Relaxed surfaces of V5AlC2 (Immm)

Miller indices refer to the conventional cell with roughly a = 3.1 Å, b = 5.5 Å, c = 11.1 Å. A slab's termination, or an adsorbate's site, needn't be the most stable one. Unless it was free, the lattice is the bulk crystal's, which may come from another functional.

A (013) slab (4 Al, 8 C and 20 V atoms), relaxed in r2SCAN with the first 13 atoms held:
32
Lattice="3.0555 0 0 1.5277 9.8236 0 0 0 26.0876" pbc="T T F"
C 1.528 4.83 10.914
Al 1.528 1.366 11.192
C 3.055 7.726 11.471
V 1.528 9.094 11.821
V 3.055 5.658 12.058
V 1.528 3.604 12.715
V 3.055 1.551 13.372
V 3.055 7.938 13.61
C 1.528 9.306 13.96
Al 1.528 5.842 14.238
C 1.528 2.378 14.517
V 3.055 3.747 14.867
V 1.528 0.311 15.104
V 1.528 2.324 7.488
V 1.528 8.878 7.711
C 1.528 0.394 7.95
Al 3.055 6.73 7.998
C 3.055 3.357 8.279
V 1.528 4.627 8.822
V 3.055 1.226 9.055
V 3.055 8.942 9.681
V 1.528 6.872 10.308
V 3.055 3.486 10.535
V 1.528 8.087 15.752
V 3.055 5.975 16.39
V 1.528 2.577 16.65
C 3.055 3.964 16.98
C 1.528 6.778 17.44
Al 3.055 0.467 17.461
V 3.055 8.097 17.758
V 1.528 4.742 18.171
V 3.055 2.956 18.747

A (011) slab (3 Al, 6 C and 15 V atoms), relaxed in r2SCAN with the first 10 atoms held:
24
Lattice="3.0555 0 0 1.5277 6.1543 0 0 0 28.6556" pbc="T T F"
V 1.528 1.44 11.651
Al 3.055 3.572 12.142
V 1.528 5.704 12.633
C 1.528 0.566 13.615
V 1.528 2.653 14.128
V 3.055 4.763 14.573
V 3.055 0.718 15.019
C 3.055 2.806 15.532
V 1.528 3.822 16.513
Al 3.055 5.954 17.005
Al 3.055 1.45 7.193
V 1.528 3.51 7.938
C 3.055 4.382 8.952
V 1.528 0.305 9.112
V 3.055 2.422 9.73
V 1.528 4.588 10.248
C 3.055 0.474 10.584
V 3.055 1.958 17.525
C 1.528 2.923 18.553
V 1.528 4.975 18.991
V 1.528 0.985 19.45
V 3.055 3.095 19.924
C 3.055 5.184 20.327
V 3.055 0.123 21.093

A (110) slab (8 Al, 16 C and 40 V atoms), relaxed in r2SCAN:
64
Lattice="6.3411 0 0 -0.246 10.8373 0 0 0 25.2039" pbc="T T F"
Al 4.331 7.696 7.405
V 3.583 2.919 8.144
V 0.653 4.57 8.116
V 0.384 8.238 8.103
V 3.539 10.01 8.16
C 4.437 1.072 8.496
C 4.938 4.289 8.538
C 1.568 9.84 8.524
V 3.077 5.403 8.614
C 1.189 6.409 8.572
V 6.043 10.836 8.642
V 2.365 0.856 9.326
V 5.794 2.466 9.316
V 5.485 6.194 9.262
V 2.489 7.894 9.293
Al 4.946 8.765 9.926
Al 1.889 3.379 9.976
V 4.633 0.477 10.567
V 4.34 4.212 10.608
V 1.358 5.893 10.622
V 1.038 9.642 10.577
C 2.608 0.242 11.277
V 0.726 1.303 11.279
C 5.183 2.351 11.281
C 5.664 5.654 11.28
V 3.78 6.709 11.262
C 1.893 7.777 11.286
V 3.15 2.146 11.946
V -0.142 7.559 11.933
V 3.24 9.223 11.928
V 0.191 3.807 11.952
Al 2.632 4.672 12.609
Al 5.672 10.092 12.594
V 2.017 0.119 13.252
V 5.399 1.781 13.258
V 5.064 5.541 13.276
V 2.105 7.205 13.271
C 3.367 1.576 13.923
V 1.483 2.623 13.925
C 5.941 3.684 13.927
C 0.069 6.987 13.918
V 4.524 8.055 13.941
C 2.64 9.11 13.924
V 3.916 3.45 14.637
V 0.925 5.122 14.627
V 0.605 8.871 14.582
V 3.963 10.552 14.596
Al 0.319 0.547 15.227
Al 3.357 5.999 15.278
V 2.755 1.46 15.888
V 6.184 3.071 15.878
V 5.814 6.87 15.911
V 2.819 8.57 15.942
V 2.26 3.928 16.562
C 0.774 8.355 16.632
V 5.227 9.361 16.59
C 4.112 2.854 16.708
C 0.394 4.924 16.68
C 3.366 10.475 16.666
V 4.765 4.754 17.044
V 4.966 1.007 17.059
V 1.579 6.526 17.1
V 1.309 10.194 17.088
Al 3.972 7.068 17.798

A (035) slab (8 Al, 16 C and 40 V atoms), relaxed in r2SCAN with the first 27 atoms held:
64
Lattice="3.0555 0 0 1.5277 21.404 0 0 0 27.1544" pbc="T T F"
V 1.528 14.935 11.486
Al 3.055 17.123 11.48
V 1.528 19.31 11.474
V 1.528 5.58 12.134
V 1.528 1.268 12.224
V 3.055 3.424 12.179
C 1.528 7.729 12.159
C 3.055 20.522 12.199
V 3.055 8.941 12.884
Al 1.528 11.129 12.878
V 3.055 13.317 12.872
V 1.528 20.99 13.532
C 3.055 1.736 13.557
C 1.528 14.529 13.597
V 1.528 16.679 13.622
V 3.055 18.834 13.577
V 1.528 2.948 14.282
Al 3.055 5.136 14.276
V 1.528 7.324 14.27
V 3.055 14.997 14.93
C 3.055 8.536 14.995
V 3.055 10.685 15.02
V 1.528 12.841 14.975
C 3.055 17.146 14.955
V 3.055 1.33 15.668
V 1.528 18.359 15.68
Al 3.055 20.546 15.674
Al 3.055 13.648 7.201
V 1.528 15.788 7.468
C 3.055 17.038 8.071
V 3.055 19.042 8.245
Al 1.528 8.008 8.532
V 3.055 10.24 8.708
V 1.528 13.149 9.34
C 1.528 19.826 9.288
V 3.055 15.356 9.392
V 1.528 17.534 9.377
C 1.528 11.12 9.625
Al 3.055 1.803 9.946
V 1.528 4.031 10.178
V 3.055 20.92 10.152
V 3.055 7.273 10.701
C 3.055 13.701 10.718
V 1.528 9.406 10.823
V 3.055 11.62 10.835
C 3.055 5.138 10.913
V 1.528 9.002 16.302
C 1.528 11.123 16.27
C 1.528 2.544 16.434
V 1.528 4.655 16.429
V 3.055 6.866 16.363
V 3.055 12.312 16.921
V 3.055 16.745 17.072
Al 1.528 14.49 17.235
V 3.055 3.03 17.732
C 3.055 5.169 17.681
V 1.528 0.887 17.763
C 1.528 17.993 17.77
V 1.528 20.093 17.809
V 1.528 6.401 18.167
V 3.055 18.408 19.13
C 3.055 20.606 19.052
V 1.528 16.519 19.167
V 3.055 0.418 19.581

A (134) slab (8 Al, 16 C and 40 V atoms), relaxed in r2SCAN with the first 24 atoms held:
64
Lattice="6.3411 0 0 0.1029 10.6455 0 0 0 25.1934" pbc="T T F"
Al 4.449 1.272 10.666
V 2.453 5.939 10.83
V 6.15 3.273 11.141
C 0.427 5.258 11.057
V 4.133 7.914 11.343
V 2.012 1.91 11.546
C 1.497 10.571 11.63
V 5.812 9.889 11.856
Al 3.713 3.911 12.021
V 1.717 8.578 12.185
C 6.032 7.896 12.411
V 5.414 5.911 12.496
V 3.396 10.552 12.698
V 1.276 4.548 12.9
C 0.658 2.563 12.984
V 4.973 1.882 13.211
Al 2.977 6.549 13.375
V 0.878 0.57 13.539
V 4.678 8.549 13.85
C 5.296 10.534 13.766
V 2.557 2.545 14.052
C 6.263 5.201 14.339
V 0.54 7.186 14.255
V 4.237 4.52 14.565
V 0.082 0.093 7.447
C 3.786 2.546 7.66
V 4.322 4.554 7.692
V 1.779 2.005 7.927
Al 5.981 6.752 7.855
V 3.917 0.676 8.234
C 1.923 0.002 8.259
V 5.604 2.639 8.588
V 1.423 8.708 8.579
V 3.486 7.133 8.867
C 2.974 5.209 9.023
V 0.928 4.675 9.106
Al 5.266 9.182 9.166
V 3.174 3.287 9.528
V 0.511 0.638 9.723
C 1.119 2.652 9.706
V 4.893 5.276 9.97
V 2.87 9.93 10.167
C 2.242 7.925 10.319
V 0.217 7.265 10.48
Al 2.22 9.176 14.706
V 0.121 3.186 14.917
C 4.445 2.527 15.079
V 3.768 0.53 15.199
V 1.803 5.172 15.409
C 5.577 7.831 15.702
V 6.17 9.864 15.681
V 3.526 7.178 15.873
Al 1.417 1.284 16.206
V 5.763 5.789 16.273
C 3.71 5.248 16.368
V 3.255 3.297 16.53
V 1.121 7.77 16.731
V 5.238 1.601 16.785
C 4.677 10.359 17
V 2.753 9.782 17.135
Al 0.717 3.698 17.484
V 4.883 8.464 17.458
V 2.35 5.901 17.691
C 2.872 7.917 17.753
